Monoclinic LaYCu2S2Te2 from first principles

This crystal was built from YCuSTe (P21/c; itself a constructed crystal) by replacing 50% of the Y by La in an ordered pattern.

How was it computed?
Our DFT code relaxed the cell in HSE06, with our DFT code's soft PAW datasets, plane waves to 420 eV, Gaussian smearing of 0.02 eV, and energies, forces and stresses corrected to twice the k-points along each axis by r2SCAN's change. A copy was also relaxed with r2SCAN (our DFT code) and r2SCAN+SOC (our DFT code).

Computing times, on virtual CPUs of a shared AMD EPYC server
Method | k-points | One run
HSE06 (our DFT code) | 3×2×2 | 88 s on 2 CPUs
r2SCAN (our DFT code) | 4×3×3 | 2 min on 1 CPU
r2SCAN+SOC (our DFT code) | 4×3×3 | 80 s on 4 CPUs
DD-r2SCANH (VASP) | 2×2×2 | not given
One run is the wall time to compute the 16-atom cell from scratch, at fixed geometry with those k-points, plus any analysis of its bands, orbitals and charges, which differs between methods. One run of DD-r2SCANH (VASP) leaves out the run for its permittivity. Semilocal runs correct the energies, forces and stresses of HSE06 (our DFT code) for a coarse k-mesh, and a single run's time leaves them out.

The formation energy's elemental references include the S8 molecule. The HSE06 k-mesh is coarse, which can put its gap about 0.05 eV off.

Where are the atoms?
The crystal is monoclinic (Pc). Its primitive cell in POSCAR format:
LaYCu2S2Te2
1.0
0 6.4239 0.0563
7.594 0 0
0 -0.4842 -7.4421
S Cu La Y Te
4 4 2 2 4
Direct
0.0757 0.227 0.9989
0.9106 0.7678 0.9994
0.9106 0.7322 0.4994
0.0757 0.273 0.4989
0.4224 0.1657 0.9614
0.5707 0.8459 0.0405
0.5707 0.6541 0.5405
0.4224 0.3343 0.4614
0.1454 0.5294 0.7789
0.1454 0.9706 0.2789
0.8608 0.4754 0.2303
0.8608 0.0246 0.7303
0.3852 0.5997 0.2171
0.6292 0.3859 0.7735
0.6292 0.1141 0.2735
0.3852 0.9003 0.7171

What is known of its stability?
At 0 K, PBEsol in our DFT code finds no imaginary vibration at the zone centre. Its HSE06 energy of mixing from YCuSTe and LaCuSTe in the P21/c structure is +7 meV/atom.

What does the calculation predict?
Property | HSE06 | r2SCAN | r2SCAN+SOC
Band gap (eV) | 1.13 | 0.69 | 0.57
Formation energy (eV/atom) | −1.448 | −1.435 | −1.431
Volume per atom (Å³) | 22.68 | 22.77 | 22.78
Bulk modulus (GPa) | 65 | 66 | n/a

In HSE06 the gap is direct.